Relaxed structures from a DFT study of a single Rh adatom on Rh(111) with Cr in a quarter of its top layer

They can include metastable forms and reference structures, such as a clean host or a free molecule. Learned potentials proposed many of the starting structures, and made any amorphous part.

A clean slab (Cr4Rh60, net moment 12 μB), relaxed in r2SCAN+rVV10 with the first 32 atoms held:
64
Lattice="10.7147 0 0 5.3573 9.2792 0 0 0 22.1" pbc="T T F"
Rh 1.339 0.773 2
Rh 4.018 0.773 2
Rh 6.697 0.773 2
Rh 9.375 0.773 2
Rh 2.679 3.093 2
Rh 5.357 3.093 2
Rh 8.036 3.093 2
Rh 10.715 3.093 2
Rh 4.018 5.413 2
Rh 6.697 5.413 2
Rh 9.375 5.413 2
Rh 12.054 5.413 2
Rh 5.357 7.733 2
Rh 8.036 7.733 2
Rh 10.715 7.733 2
Rh 13.393 7.733 2
Rh 2.679 1.546 4.187
Rh 5.357 1.546 4.187
Rh 8.036 1.546 4.187
Rh 10.715 1.546 4.187
Rh 4.018 3.866 4.187
Rh 6.697 3.866 4.187
Rh 9.375 3.866 4.187
Rh 12.054 3.866 4.187
Rh 5.357 6.186 4.187
Rh 8.036 6.186 4.187
Rh 10.715 6.186 4.187
Rh 13.393 6.186 4.187
Rh 6.697 8.506 4.187
Rh 9.375 8.506 4.187
Rh 12.054 8.506 4.187
Rh 14.733 8.506 4.187
Rh 0 0 6.355
Rh 2.679 0 6.355
Rh 5.357 0 6.355
Rh 8.036 0 6.355
Rh 1.339 2.32 6.355
Rh 4.018 2.32 6.354
Rh 6.697 2.32 6.355
Rh 9.375 2.32 6.354
Rh 2.678 4.639 6.355
Rh 5.358 4.639 6.355
Rh 8.036 4.639 6.355
Rh 10.715 4.639 6.355
Rh 4.018 6.96 6.355
Rh 6.697 6.959 6.354
Rh 9.375 6.96 6.355
Rh 12.054 6.959 6.354
Cr 1.339 0.773 8.549
Rh 4.018 0.779 8.507
Cr 6.697 0.773 8.549
Rh 9.375 0.779 8.507
Rh 2.684 3.09 8.507
Rh 5.352 3.09 8.507
Rh 8.041 3.09 8.507
Rh 10.709 3.09 8.507
Cr 4.018 5.413 8.549
Rh 6.697 5.419 8.507
Cr 9.375 5.413 8.549
Rh 12.054 5.419 8.507
Rh 5.363 7.73 8.507
Rh 8.031 7.73 8.507
Rh 10.72 7.73 8.507
Rh 13.388 7.73 8.507

A clean slab (Cr4Rh60, net moment 6.7 μB), relaxed in PBEsol with the first 32 atoms held:
64
Lattice="10.692 0 0 5.346 9.2596 0 0 0 22.0534" pbc="T T F"
Rh 1.337 0.772 1.996
Rh 4.01 0.772 1.996
Rh 6.683 0.772 1.996
Rh 9.355 0.772 1.996
Rh 2.673 3.087 1.996
Rh 5.346 3.087 1.996
Rh 8.019 3.087 1.996
Rh 10.692 3.087 1.996
Rh 4.01 5.401 1.996
Rh 6.683 5.402 1.996
Rh 9.355 5.401 1.996
Rh 12.028 5.402 1.996
Rh 5.346 7.716 1.996
Rh 8.019 7.716 1.996
Rh 10.692 7.716 1.996
Rh 13.365 7.716 1.996
Rh 2.673 1.543 4.178
Rh 5.346 1.543 4.178
Rh 8.019 1.543 4.178
Rh 10.692 1.543 4.178
Rh 4.01 3.858 4.178
Rh 6.683 3.858 4.178
Rh 9.355 3.858 4.178
Rh 12.028 3.858 4.178
Rh 5.346 6.173 4.178
Rh 8.019 6.173 4.178
Rh 10.692 6.173 4.178
Rh 13.365 6.173 4.178
Rh 6.683 8.488 4.178
Rh 9.355 8.488 4.178
Rh 12.028 8.488 4.178
Rh 14.702 8.488 4.178
Rh 0.008 0.004 6.347
Rh 2.665 0.004 6.347
Rh 5.354 0.004 6.347
Rh 8.011 0.004 6.347
Rh 1.337 2.306 6.347
Rh 4.01 2.315 6.341
Rh 6.683 2.306 6.347
Rh 9.356 2.315 6.341
Rh 2.681 4.634 6.347
Rh 5.338 4.634 6.347
Rh 8.027 4.634 6.347
Rh 10.684 4.634 6.347
Rh 4.01 6.936 6.347
Rh 6.683 6.945 6.341
Rh 9.355 6.936 6.347
Rh 12.028 6.945 6.341
Cr 1.337 0.772 8.426
Cr 6.683 0.772 8.426
Cr 4.01 5.401 8.426
Cr 9.355 5.401 8.426
Rh 4.01 0.779 8.48
Rh 9.355 0.779 8.48
Rh 2.679 3.083 8.48
Rh 5.34 3.083 8.48
Rh 8.025 3.083 8.48
Rh 10.685 3.083 8.48
Rh 6.683 5.409 8.48
Rh 12.028 5.409 8.48
Rh 5.353 7.713 8.48
Rh 8.012 7.713 8.48
Rh 10.698 7.713 8.48
Rh 13.359 7.713 8.48

A clean slab (Cr4Rh60, net moment 8.4 μB), relaxed in RPBE with the first 32 atoms held:
64
Lattice="10.9002 0 0 5.4501 9.4399 0 0 0 22.4828" pbc="T T F"
Rh 1.363 0.787 2.035
Rh 4.088 0.787 2.035
Rh 6.813 0.787 2.035
Rh 9.538 0.787 2.035
Rh 2.725 3.147 2.035
Rh 5.45 3.147 2.035
Rh 8.175 3.147 2.035
Rh 10.9 3.147 2.035
Rh 4.088 5.507 2.035
Rh 6.813 5.507 2.035
Rh 9.538 5.507 2.035
Rh 12.263 5.507 2.035
Rh 5.45 7.867 2.035
Rh 8.175 7.867 2.035
Rh 10.9 7.867 2.035
Rh 13.625 7.867 2.035
Rh 2.725 1.573 4.26
Rh 5.45 1.573 4.26
Rh 8.175 1.573 4.26
Rh 10.9 1.573 4.26
Rh 4.088 3.933 4.26
Rh 6.813 3.933 4.26
Rh 9.538 3.933 4.26
Rh 12.263 3.933 4.26
Rh 5.45 6.293 4.26
Rh 8.175 6.293 4.26
Rh 10.9 6.293 4.26
Rh 13.625 6.293 4.26
Rh 6.813 8.653 4.26
Rh 9.538 8.653 4.26
Rh 12.263 8.653 4.26
Rh 14.988 8.653 4.26
Rh 0.004 0.003 6.46
Rh 2.721 0.003 6.46
Rh 5.455 0.003 6.46
Rh 8.171 0.003 6.46
Rh 1.363 2.355 6.46
Rh 4.088 2.36 6.46
Rh 6.813 2.355 6.46
Rh 9.538 2.36 6.46
Rh 2.73 4.723 6.46
Rh 5.446 4.723 6.46
Rh 8.18 4.723 6.46
Rh 10.896 4.723 6.46
Rh 4.088 7.075 6.46
Rh 6.813 7.08 6.46
Rh 9.538 7.075 6.46
Rh 12.263 7.08 6.46
Cr 1.363 0.787 8.626
Rh 4.088 0.793 8.644
Cr 6.813 0.787 8.626
Rh 9.538 0.793 8.644
Rh 2.731 3.143 8.644
Rh 5.444 3.143 8.644
Rh 8.181 3.143 8.644
Rh 10.894 3.143 8.644
Cr 4.088 5.507 8.626
Rh 6.813 5.513 8.644
Cr 9.538 5.507 8.626
Rh 12.263 5.513 8.644
Rh 5.456 7.863 8.644
Rh 8.169 7.863 8.644
Rh 10.906 7.863 8.644
Rh 13.62 7.863 8.644
